Relaxed structures from a DFT study of an adlayer of chd on Ru(0001)

They can include metastable forms and reference structures, such as a clean host or a free molecule. Learned potentials proposed many of the starting structures, and made any amorphous part.

A slab (C42H56Ru100), relaxed in rev-vdW-DF2 with the first 50 atoms held:
198
Lattice="13.5531 0 0 -6.7765 11.7373 0 0 0 25" pbc="T T F"
Ru 0 1.565 6
Ru 2.711 1.565 6
Ru 5.421 1.565 6
Ru 8.132 1.565 6
Ru 10.842 1.565 6
Ru -1.355 3.912 6
Ru 1.355 3.912 6
Ru 4.066 3.912 6
Ru 6.777 3.912 6
Ru 9.487 3.912 6
Ru -2.711 6.26 6
Ru 0 6.26 6
Ru 2.711 6.26 6
Ru 5.421 6.26 6
Ru 8.132 6.26 6
Ru -4.066 8.607 6
Ru -1.355 8.607 6
Ru 1.355 8.607 6
Ru 4.066 8.607 6
Ru 6.776 8.607 6
Ru -5.421 10.955 6
Ru -2.711 10.955 6
Ru 0 10.955 6
Ru 2.711 10.955 6
Ru 5.421 10.955 6
Ru 1.355 0.782 8.138
Ru 4.066 0.782 8.138
Ru 6.777 0.782 8.138
Ru 9.487 0.782 8.138
Ru 12.198 0.782 8.138
Ru 0 3.13 8.138
Ru 2.711 3.13 8.138
Ru 5.421 3.13 8.138
Ru 8.132 3.13 8.138
Ru 10.843 3.13 8.138
Ru -1.355 5.477 8.138
Ru 1.355 5.477 8.138
Ru 4.066 5.477 8.138
Ru 6.777 5.477 8.138
Ru 9.487 5.477 8.138
Ru -2.711 7.825 8.138
Ru 0 7.825 8.138
Ru 2.711 7.825 8.138
Ru 5.421 7.825 8.138
Ru 8.132 7.825 8.138
Ru -4.066 10.172 8.138
Ru -1.355 10.172 8.138
Ru 1.355 10.172 8.138
Ru 4.066 10.172 8.138
Ru 6.777 10.172 8.138
Ru 6.774 3.91 10.244
Ru -2.697 6.259 10.248
Ru 2.715 6.257 10.239
Ru -0.019 1.564 10.258
Ru 2.723 1.575 10.252
Ru 5.412 1.562 10.295
Ru 8.126 1.561 10.269
Ru 10.855 1.57 10.275
Ru -1.351 3.919 10.253
Ru 1.361 3.918 10.282
Ru 4.058 3.915 10.275
Ru 9.486 3.905 10.262
Ru 0.015 6.249 10.283
Ru 5.44 6.247 10.284
Ru 8.116 6.262 10.28
Ru -4.064 8.612 10.271
Ru -1.363 8.597 10.265
Ru 1.35 8.611 10.252
Ru 4.049 8.614 10.277
Ru 6.769 8.616 10.278
Ru -5.444 10.944 10.278
Ru 0.012 10.946 10.28
Ru 2.705 10.946 10.284
Ru -2.709 10.972 10.287
Ru 5.41 10.953 10.266
Ru 1.343 0.8 12.294
Ru 6.783 0.77 12.34
Ru 9.494 0.786 12.301
Ru 2.724 3.144 12.344
Ru 8.13 3.127 12.298
Ru -0.017 3.155 12.305
Ru 5.413 3.153 12.345
Ru -1.344 5.465 12.316
Ru 4.028 5.499 12.299
Ru 9.514 5.451 12.315
Ru -0.046 7.818 12.291
Ru 2.684 7.812 12.332
Ru 5.404 7.84 12.328
Ru 8.141 7.84 12.314
Ru -1.376 10.13 12.323
Ru 4.024 10.144 12.331
Ru -4.051 10.163 12.315
Ru 12.208 0.815 12.385
Ru 10.857 3.109 12.379
Ru 4.047 0.796 12.496
Ru 1.382 5.454 12.519
Ru 6.776 5.463 12.481
Ru -2.746 7.796 12.477
Ru 1.301 10.206 12.539
Ru 6.711 10.181 12.488
H 1.505 0.855 14.111
H 9.505 5.655 14.144
H 6.699 0.431 14.187
C 2.625 1.194 14.165
C -3.235 6.511 14.19
H 2.171 7.67 14.192
H -1.108 10.136 14.224
H 9.777 1.729 14.258
H 5.346 3.709 14.345
C 6.391 4.144 14.294
C 2.206 6.529 14.299
H 8.558 7.664 14.292
C -3.873 7.8 14.339
H 5.753 8.015 14.26
C 5.624 9.148 14.287
C 0.028 10.021 14.324
C 0.706 11.313 14.328
C 10.761 2.264 14.385
H 0.04 6.692 14.43
H -3.851 10.831 14.366
C 3.478 0.059 14.466
C 11.882 1.281 14.464
H 8.431 3.465 14.496
H 7.764 9.166 14.529
C 6.443 5.546 14.641
C 0.888 5.994 14.56
H 5.496 6.073 14.619
C 6.876 9.781 14.658
H -0.109 2.73 14.774
H 11.562 0.321 14.893
H 7.223 2.224 14.869
H 1.935 3.156 14.918
H 3.987 10.506 14.861
C 2.716 2.397 15.011
C 7.441 3.289 14.98
H -1.635 5.236 14.951
H 3.602 8.812 14.998
H 3.691 5.129 15.059
C -2.242 6.108 15.187
H 4.11 6.85 15.237
H -2.55 9.236 15.241
C 4.416 9.53 15.15
H 0.293 1.095 15.337
C -0.516 1.825 15.277
C 3.289 6.128 15.295
H 1.28 8.607 15.367
H 8.961 0.777 15.491
H 5.566 1.727 15.471
C 10.646 3.192 15.525
H 9.881 3.966 15.495
C -3.442 8.663 15.521
C 0.309 9.097 15.505
C 1.503 11.663 15.527
H -0.446 8.299 15.561
C 0.709 5.139 15.743
C 7.301 5.995 15.74
C 4.23 0.094 15.78
H -0.174 4.505 15.806
H -4.223 9.392 15.78
H -1.701 11.134 15.796
H 7.399 7.073 15.907
C 6.961 10.545 15.901
C 3.661 2.524 15.971
C 4.725 1.491 16.145
H -5.672 11.102 16.105
C -2.177 6.694 16.397
C 7.585 3.652 16.466
C 11.434 3.137 16.617
H 3.666 3.409 16.612
C 7.816 5.124 16.63
C 4.796 9.593 16.64
H -3.247 11.485 16.57
C -0.957 2.201 16.695
C 2.756 6.092 16.735
C 1.328 11.029 16.701
C 1.541 5.217 16.797
C -3.086 7.83 16.76
C 0.415 9.848 16.842
H 8.395 3.061 16.919
C 6.029 10.414 16.866
H 6.657 3.363 16.998
H 4.959 8.564 17.027
H -1.465 6.322 17.139
H 2.512 7.12 17.074
H 12.333 1.28 17.249
H 5.132 1.497 17.169
H -0.117 2.656 17.249
H -4.003 7.442 17.244
H 3.942 9.998 17.209
H -0.577 10.169 17.216
H 11.263 3.846 17.434
H 3.549 5.731 17.411
H 8.36 5.481 17.509
H -2.609 8.488 17.508
H 0.802 9.152 17.607
H 1.87 11.383 17.584
H 1.339 4.638 17.703
H 6.187 10.867 17.848

A slab (C48H64Ru100), relaxed in rev-vdW-DF2 with the first 50 atoms held:
212
Lattice="13.5531 0 0 -6.7765 11.7373 0 0 0 25" pbc="T T F"
Ru 0 1.565 6
Ru 2.711 1.565 6
Ru 5.421 1.565 6
Ru 8.132 1.565 6
Ru 10.842 1.565 6
Ru -1.355 3.912 6
Ru 1.355 3.912 6
Ru 4.066 3.912 6
Ru 6.777 3.912 6
Ru 9.487 3.912 6
Ru -2.711 6.26 6
Ru 0 6.26 6
Ru 2.711 6.26 6
Ru 5.421 6.26 6
Ru 8.132 6.26 6
Ru -4.066 8.607 6
Ru -1.355 8.607 6
Ru 1.355 8.607 6
Ru 4.066 8.607 6
Ru 6.776 8.607 6
Ru -5.421 10.955 6
Ru -2.711 10.955 6
Ru 0 10.955 6
Ru 2.711 10.955 6
Ru 5.421 10.955 6
Ru 1.355 0.782 8.138
Ru 4.066 0.782 8.138
Ru 6.777 0.782 8.138
Ru 9.487 0.782 8.138
Ru 12.198 0.782 8.138
Ru 0 3.13 8.138
Ru 2.711 3.13 8.138
Ru 5.421 3.13 8.138
Ru 8.132 3.13 8.138
Ru 10.843 3.13 8.138
Ru -1.355 5.477 8.138
Ru 1.355 5.477 8.138
Ru 4.066 5.477 8.138
Ru 6.777 5.477 8.138
Ru 9.487 5.477 8.138
Ru -2.711 7.825 8.138
Ru 0 7.825 8.138
Ru 2.711 7.825 8.138
Ru 5.421 7.825 8.138
Ru 8.132 7.825 8.138
Ru -4.066 10.172 8.138
Ru -1.355 10.172 8.138
Ru 1.355 10.172 8.138
Ru 4.066 10.172 8.138
Ru 6.777 10.172 8.138
Ru 9.506 3.912 10.242
Ru -2.704 10.945 10.247
Ru -0.026 1.551 10.294
Ru 2.709 1.573 10.274
Ru 5.404 1.578 10.267
Ru 8.132 1.583 10.256
Ru 10.874 1.562 10.289
Ru -1.377 3.92 10.261
Ru 1.382 3.9 10.273
Ru 4.074 3.914 10.258
Ru 6.758 3.924 10.26
Ru -2.705 6.259 10.285
Ru -0.034 6.27 10.273
Ru 2.732 6.258 10.262
Ru 5.41 6.259 10.253
Ru 8.143 6.26 10.27
Ru -4.066 8.605 10.268
Ru -1.345 8.614 10.271
Ru 1.36 8.628 10.258
Ru 4.049 8.614 10.256
Ru 6.799 8.608 10.283
Ru 0.026 10.941 10.291
Ru -5.421 10.957 10.29
Ru 2.703 10.955 10.293
Ru 5.435 10.957 10.253
Ru 1.356 5.485 12.24
Ru 1.334 0.81 12.338
Ru 6.75 0.785 12.289
Ru 9.468 0.827 12.303
Ru -0.031 3.148 12.31
Ru 5.41 3.138 12.314
Ru 10.849 3.146 12.328
Ru 6.759 5.485 12.305
Ru 9.525 5.473 12.349
Ru -0.003 7.849 12.312
Ru 2.73 7.81 12.308
Ru 5.41 7.822 12.274
Ru -1.352 10.175 12.292
Ru 4.073 10.173 12.329
Ru 6.782 10.181 12.322
Ru 4.096 0.789 12.354
Ru 2.691 3.051 12.434
Ru 8.108 3.083 12.398
Ru -2.696 7.843 12.353
Ru 8.074 7.751 12.403
Ru -4.024 10.134 12.432
Ru 4.054 5.505 12.492
Ru 12.196 0.741 12.639
Ru -1.316 5.516 12.551
Ru 1.392 10.176 12.631
H 0.388 3.816 14.02
H 8.774 4.723 14.028
H 3.611 0.127 14.075
H 2.408 7.167 14.106
H 3.895 10.515 14.119
H 1.486 0.945 14.183
H 8.96 1.079 14.15
H 6.669 1.296 14.192
C 7.212 2.296 14.194
C 4.974 11.012 14.246
C 2.26 1.817 14.316
C 8.656 2.175 14.274
C -0.555 4.441 14.275
H 6.772 5.994 14.257
H 0.86 6.086 14.275
C 3.435 6.703 14.253
H -3.368 8 14.316
H 0.072 8.617 14.28
H 8.141 9.275 14.258
C 3.595 1.238 14.415
H 2.392 4.806 14.375
C -0.221 5.849 14.408
C 8.935 5.801 14.396
C 7.727 6.617 14.399
C -3.259 9.124 14.363
H 6.293 9.252 14.484
C -4.504 9.838 14.52
C 3.35 5.305 14.571
C 0.954 9.235 14.597
H -0.33 10.972 14.551
H 5.333 7.509 14.726
C 0.709 10.645 14.662
C 11.569 0.585 14.818
H 10.555 0.957 14.791
H 6.848 4.249 15.014
C 5.843 10.099 15.011
C 4.315 7.546 15.144
H 3.986 8.587 15.082
H -1.487 2.761 15.206
H 5.494 3.15 15.151
C 6.58 3.207 15.227
H -1.957 10.598 15.232
H -1.328 8.95 15.331
C -1.153 3.767 15.419
C -2.232 9.548 15.395
C 9.292 2.71 15.488
H 10.361 2.873 15.495
H 1.927 3.623 15.503
H -2.887 5.163 15.495
H 0.652 2.463 15.589
C 1.738 2.547 15.56
C 9.742 5.715 15.591
H -1.816 6.751 15.555
H 2.515 11.341 15.636
H 5.346 0.906 15.681
C 4.324 1.294 15.667
C -0.751 6.526 15.666
C 7.577 7.396 15.71
H 8.29 8.224 15.711
C -4.7 10.656 15.718
H -5.535 11.352 15.729
C 3.996 4.811 15.783
H -0.249 7.476 15.845
H 1.841 7.558 15.754
H 6.592 7.836 15.803
C 1.569 8.612 15.785
C 1.425 11.35 15.798
H 7.892 0.652 15.881
H 3.997 3.74 15.957
H -0.29 1.064 16.132
C 12.192 0.826 16.192
C 5.93 10.185 16.351
C 7.094 2.9 16.639
C 8.592 2.951 16.611
C 4.365 7.106 16.616
H 11.693 1.665 16.693
C -1.083 4.263 16.667
C 3.744 1.652 16.834
C 4.441 5.625 16.756
C 9.295 6.046 16.821
C -2.83 9.483 16.807
C -4.012 10.4 16.846
C 2.309 2.064 16.907
C -0.551 5.643 16.906
H 6.518 9.464 16.919
H 6.727 1.924 17.013
C 7.922 6.607 16.974
C 1.569 9.214 16.991
H 5.212 7.596 17.122
H -3.103 8.44 17.069
C 1.172 10.645 17.13
C 5.283 11.318 17.072
H 0.527 5.591 17.172
H 7.193 5.793 17.164
H 3.477 7.481 17.154
H 1.715 1.216 17.304
H 6.697 3.649 17.344
H 4.217 11.1 17.283
H 0.106 10.728 17.432
H 9.124 3.282 17.508
H -1.415 3.662 17.521
H -2.07 9.798 17.545
H 2.178 2.876 17.645
H 4.801 5.199 17.698
H 9.891 5.799 17.706
H 4.311 1.577 17.767
H -1.049 6.116 17.77
H 7.853 7.287 17.844
H -4.276 10.898 17.784
H 1.847 8.645 17.883
H 1.75 11.143 17.928
H 5.765 11.491 18.049

A slab (C48H64Ru100), relaxed in rev-vdW-DF2 with the first 50 atoms held:
212
Lattice="13.5531 0 0 -6.7765 11.7373 0 0 0 25" pbc="T T F"
Ru 0 1.565 6
Ru 2.711 1.565 6
Ru 5.421 1.565 6
Ru 8.132 1.565 6
Ru 10.842 1.565 6
Ru -1.355 3.912 6
Ru 1.355 3.912 6
Ru 4.066 3.912 6
Ru 6.777 3.912 6
Ru 9.487 3.912 6
Ru -2.711 6.26 6
Ru 0 6.26 6
Ru 2.711 6.26 6
Ru 5.421 6.26 6
Ru 8.132 6.26 6
Ru -4.066 8.607 6
Ru -1.355 8.607 6
Ru 1.355 8.607 6
Ru 4.066 8.607 6
Ru 6.776 8.607 6
Ru -5.421 10.955 6
Ru -2.711 10.955 6
Ru 0 10.955 6
Ru 2.711 10.955 6
Ru 5.421 10.955 6
Ru 1.355 0.782 8.138
Ru 4.066 0.782 8.138
Ru 6.777 0.782 8.138
Ru 9.487 0.782 8.138
Ru 12.198 0.782 8.138
Ru 0 3.13 8.138
Ru 2.711 3.13 8.138
Ru 5.421 3.13 8.138
Ru 8.132 3.13 8.138
Ru 10.843 3.13 8.138
Ru -1.355 5.477 8.138
Ru 1.355 5.477 8.138
Ru 4.066 5.477 8.138
Ru 6.777 5.477 8.138
Ru 9.487 5.477 8.138
Ru -2.711 7.825 8.138
Ru 0 7.825 8.138
Ru 2.711 7.825 8.138
Ru 5.421 7.825 8.138
Ru 8.132 7.825 8.138
Ru -4.066 10.172 8.138
Ru -1.355 10.172 8.138
Ru 1.355 10.172 8.138
Ru 4.066 10.172 8.138
Ru 6.777 10.172 8.138
Ru 2.718 1.564 10.241
Ru 0.001 6.263 10.244
Ru -0.006 1.547 10.28
Ru 5.417 1.581 10.28
Ru 8.126 1.572 10.261
Ru 10.863 1.568 10.267
Ru -1.355 3.931 10.299
Ru 1.348 3.906 10.257
Ru 4.072 3.898 10.267
Ru 6.759 3.888 10.26
Ru 9.498 3.907 10.284
Ru -2.705 6.267 10.301
Ru 2.704 6.254 10.262
Ru 5.403 6.257 10.254
Ru 8.137 6.276 10.29
Ru -4.081 8.611 10.306
Ru -1.359 8.598 10.27
Ru 1.359 8.611 10.259
Ru 4.057 8.591 10.259
Ru 6.79 8.614 10.257
Ru -5.42 10.938 10.27
Ru -2.72 10.948 10.28
Ru 2.71 10.947 10.262
Ru 0.01 10.952 10.269
Ru 5.442 10.954 10.258
Ru 6.769 0.739 12.301
Ru 4.055 0.769 12.31
Ru 9.476 0.776 12.33
Ru -0.022 3.082 12.316
Ru 10.865 3.12 12.329
Ru 1.343 5.481 12.314
Ru 4.047 5.499 12.303
Ru 6.714 5.474 12.302
Ru 9.506 5.455 12.326
Ru 0.031 7.847 12.32
Ru 2.735 7.811 12.312
Ru 5.408 7.809 12.296
Ru 4.075 10.11 12.326
Ru -1.317 10.192 12.304
Ru 1.348 10.159 12.311
Ru 6.797 10.15 12.325
Ru 1.363 0.786 12.399
Ru 5.519 3.114 12.448
Ru 8.146 3.121 12.353
Ru 2.742 3.198 12.436
Ru -2.699 7.844 12.352
Ru 12.133 0.714 12.52
Ru -1.353 5.516 12.494
Ru 8.082 7.718 12.535
Ru -4.027 10.136 12.51
H 6.849 5.395 14.135
H 4.054 10.196 14.137
H 9.688 0.375 14.193
H 0.897 5.154 14.214
C 7.023 6.552 14.213
C 4.785 11.135 14.239
C 10.807 0.634 14.323
C 2.618 1.099 14.337
C 3.402 2.312 14.311
H -0.083 2.903 14.308
C 0.03 5.881 14.257
H -2.749 8.26 14.322
C -2.915 9.393 14.326
H 9.075 5.875 14.366
C 1.204 1.132 14.52
H 8.416 1.831 14.502
H 4.46 2.175 14.489
C 7.966 2.838 14.475
H -5.054 9.076 14.545
H 3.147 0.194 14.61
C 6.486 2.737 14.579
C 2.764 3.562 14.626
C 8.411 6.76 14.551
H -0.094 8.054 14.559
H 6.204 1.667 14.685
H -1.27 4.169 14.684
C -1.206 5.26 14.682
C -4.239 9.773 14.747
H 5.697 8.172 14.813
H -1.771 11.178 14.809
H 0.752 0.22 14.893
H 3.436 4.391 14.876
H 1.505 7.35 14.857
H -0.805 9.719 14.874
H 5.006 6.577 14.99
C 0.426 7.164 14.99
C 0.586 2.392 15.067
C 5.943 7.144 15.131
H 1.925 10.015 15.071
C -1.805 10.114 15.108
H 9.695 3.995 15.171
H 6.378 9.933 15.187
C 5.689 10.77 15.34
H 11.578 2.389 15.358
C 8.677 3.703 15.435
H 5.732 4.599 15.449
C 10.946 1.517 15.562
C 1.603 3.388 15.582
C 5.887 3.55 15.74
H 9.962 1.927 15.81
C -1.931 5.829 15.816
H 7.387 0.178 15.884
H -0.117 2.13 15.871
H 1.119 4.332 15.867
C 8.721 7.341 15.863
H 4.899 3.163 16.016
H -2.937 5.462 16.024
C -4.419 10.466 16.021
H -3.794 7.573 16.093
C 1.911 10.262 16.142
H -5.423 10.778 16.301
H 2.023 2.986 16.526
C 0.075 7.112 16.486
C 5.635 11.393 16.531
C 8.165 4.002 16.641
C 6.342 7.178 16.618
H 3.496 8.815 16.638
C -2.056 10.076 16.623
C 1.175 11.297 16.589
C -1.329 6.644 16.703
C 11.464 0.775 16.812
C 7.788 7.504 16.82
H 0.248 8.104 16.934
C -3.434 10.556 16.936
C 6.788 3.53 16.987
H 0.783 6.426 16.996
H -1.918 9.049 17.013
H 6.118 6.208 17.1
H 5.709 7.918 17.141
C 2.737 9.482 17.058
H -1.294 10.693 17.125
H 10.612 0.351 17.374
H 6.825 2.499 17.394
H 8.743 4.574 17.372
H 4.052 4.968 17.359
H 6.272 11.046 17.352
H 11.927 1.505 17.499
H -1.85 6.929 17.623
H 6.339 4.144 17.785
H 8.096 7.878 17.802
H -3.653 10.935 17.939
C 1.176 11.665 18.049
H 8.717 0.715 18.22
H 6.994 0.39 18.336
H 3.981 2.682 18.283
C 3.531 4.758 18.297
H 2.637 6.721 18.378
C 2.563 9.585 18.389
C 3.493 3.511 18.803
C 1.457 10.448 18.94
H 0.538 9.827 19.01
C 2.909 5.898 19.055
H 3.167 8.994 19.082
H 0.836 5.256 19.154
C 1.684 5.433 19.85
H 3.669 6.312 19.752
H 1.681 10.771 19.968
C 2.817 3.248 20.069
H 1.353 6.225 20.538
H 2.988 2.292 20.569
C 1.965 4.152 20.59
H 1.419 3.939 21.511

A slab (C48H64Ru100), relaxed in rev-vdW-DF2 with the first 50 atoms held:
212
Lattice="13.5531 0 0 -6.7765 11.7373 0 0 0 25" pbc="T T F"
Ru 0 1.565 6
Ru 2.711 1.565 6
Ru 5.421 1.565 6
Ru 8.132 1.565 6
Ru 10.842 1.565 6
Ru -1.355 3.912 6
Ru 1.355 3.912 6
Ru 4.066 3.912 6
Ru 6.777 3.912 6
Ru 9.487 3.912 6
Ru -2.711 6.26 6
Ru 0 6.26 6
Ru 2.711 6.26 6
Ru 5.421 6.26 6
Ru 8.132 6.26 6
Ru -4.066 8.607 6
Ru -1.355 8.607 6
Ru 1.355 8.607 6
Ru 4.066 8.607 6
Ru 6.776 8.607 6
Ru -5.421 10.955 6
Ru -2.711 10.955 6
Ru 0 10.955 6
Ru 2.711 10.955 6
Ru 5.421 10.955 6
Ru 1.355 0.782 8.138
Ru 4.066 0.782 8.138
Ru 6.777 0.782 8.138
Ru 9.487 0.782 8.138
Ru 12.198 0.782 8.138
Ru 0 3.13 8.138
Ru 2.711 3.13 8.138
Ru 5.421 3.13 8.138
Ru 8.132 3.13 8.138
Ru 10.843 3.13 8.138
Ru -1.355 5.477 8.138
Ru 1.355 5.477 8.138
Ru 4.066 5.477 8.138
Ru 6.777 5.477 8.138
Ru 9.487 5.477 8.138
Ru -2.711 7.825 8.138
Ru 0 7.825 8.138
Ru 2.711 7.825 8.138
Ru 5.421 7.825 8.138
Ru 8.132 7.825 8.138
Ru -4.066 10.172 8.138
Ru -1.355 10.172 8.138
Ru 1.355 10.172 8.138
Ru 4.066 10.172 8.138
Ru 6.777 10.172 8.138
Ru 1.371 8.612 10.231
Ru 4.062 8.592 10.245
Ru -0.009 1.54 10.292
Ru 2.709 1.552 10.254
Ru 5.403 1.575 10.292
Ru 8.119 1.58 10.258
Ru 10.869 1.573 10.278
Ru -1.37 3.932 10.255
Ru 1.354 3.913 10.265
Ru 4.072 3.9 10.254
Ru 6.761 3.897 10.259
Ru 9.496 3.908 10.274
Ru -2.694 6.268 10.289
Ru -0.013 6.27 10.267
Ru 2.716 6.259 10.263
Ru 5.407 6.256 10.255
Ru 8.138 6.266 10.279
Ru -4.074 8.619 10.314
Ru -1.349 8.614 10.26
Ru 6.799 8.607 10.271
Ru -5.411 10.945 10.273
Ru -2.725 10.944 10.269
Ru 0.022 10.951 10.279
Ru 2.713 10.961 10.255
Ru 5.446 10.951 10.258
Ru 6.762 0.761 12.301
Ru 9.485 0.822 12.292
Ru -0.037 3.128 12.298
Ru 10.844 3.13 12.325
Ru 1.385 5.513 12.321
Ru 4.061 5.493 12.305
Ru 6.698 5.475 12.313
Ru 9.528 5.472 12.345
Ru -2.67 7.839 12.345
Ru 2.768 7.803 12.302
Ru 5.404 7.805 12.296
Ru 0.045 7.863 12.307
Ru 4.086 10.127 12.298
Ru 6.788 10.149 12.322
Ru -1.359 10.218 12.293
Ru 1.3 0.8 12.384
Ru 4.018 0.827 12.388
Ru 2.689 3.147 12.351
Ru 5.5 3.1 12.441
Ru 8.139 3.131 12.365
Ru 1.391 10.207 12.449
Ru -1.276 5.527 12.496
Ru 8.099 7.695 12.458
Ru 12.136 0.727 12.571
Ru -4.045 10.072 12.59
H 0.024 3.482 14.104
H 9.1 5.165 14.111
H 6.831 5.25 14.118
H 3.84 10.232 14.051
H 9.745 0.541 14.197
C -0.715 4.375 14.185
C 7.279 6.333 14.241
H 0.236 8.336 14.188
C 1.093 9.092 14.247
C 4.711 11.067 14.193
H 1.131 5.509 14.27
C -0.006 5.623 14.335
C 8.716 6.244 14.348
H -2.951 7.986 14.251
H -0.476 10.569 14.276
C 2.714 0.574 14.391
C 10.857 0.607 14.428
C 3.579 1.706 14.38
C -3.167 9.095 14.415
C 0.608 10.448 14.445
C 1.284 0.769 14.527
H 8.388 1.83 14.456
C 6.425 2.672 14.526
C 7.91 2.822 14.515
C 2.912 3.03 14.473
H 8.273 8.573 14.453
H 6.189 1.589 14.579
H 3.607 3.864 14.63
C -4.55 9.35 14.712
H -3.627 11.39 14.739
H -6.04 11.586 14.724
H 11.065 3.31 14.842
H 2.845 7.816 14.85
H 4.527 1.535 14.892
H 6.205 9.686 14.974
C -1.754 4.052 15.157
H 6.431 8.079 15.181
C 2.159 8.617 15.164
H -0.115 2.193 15.322
H 5.451 6.649 15.341
H -1.214 7.125 15.317
H -1.219 9.146 15.333
C 5.527 10.487 15.264
H -2.021 10.718 15.316
C 6.496 7.004 15.368
C 0.899 1.84 15.524
H 5.762 4.489 15.538
C -2.185 9.637 15.457
H 8.707 0.04 15.593
C 1.89 3.008 15.601
H 9.531 3.891 15.581
C -0.361 6.475 15.557
C 9.342 6.605 15.621
C 5.769 3.401 15.71
C 8.519 3.515 15.67
H 1.374 3.973 15.703
H -3.125 6.55 15.684
C 1.013 11.189 15.713
C 11.018 1.209 15.824
H 4.728 3.109 15.845
H 0.483 7.123 15.83
H 11.911 1.83 15.88
H 6.999 0.169 15.988
C -4.896 9.956 16.005
H 10.168 1.864 16.056
H -5.908 10.305 16.172
C -1.757 4.579 16.393
C 2.233 9.131 16.406
H 0.84 1.345 16.517
H 2.481 2.893 16.533
C 5.346 10.819 16.554
C 8.619 6.83 16.732
C -0.747 5.62 16.776
C 7.126 6.806 16.758
C 11.168 0.163 16.942
C 7.926 3.58 16.875
C -2.656 9.455 16.905
C 1.251 10.18 16.851
C 6.509 3.14 17.03
H 3.478 5.024 17.032
H 11.041 4.273 17.124
H 3.001 8.783 17.1
H 0.295 9.695 17.128
C -4.051 9.957 17.053
H 0.153 5.153 17.22
H 6.799 5.849 17.206
H -2.595 8.39 17.208
H 3.419 11.458 17.215
H 6.44 2.065 17.296
H 5.89 10.287 17.342
H 6.749 7.593 17.435
H -1.151 6.282 17.562
H -1.967 9.998 17.575
H 8.465 4.004 17.728
H 9.135 6.989 17.685
H 6.003 3.681 17.85
H 4.318 7.228 17.79
H 1.599 10.699 17.759
H 11.522 0.68 17.85
H -4.403 10.294 18.034
C 3.279 5.354 18.055
H 1.939 3.767 18.496
C 4.019 6.546 18.6
C 2.444 4.666 18.858
H 4.965 6.193 19.063
H 2.357 7.83 19.15
C 3.185 7.284 19.651
C 2.227 5.087 20.238
H 3.794 8.047 20.158
C 2.583 6.322 20.64
H 1.741 4.395 20.93
H 2.377 6.662 21.657
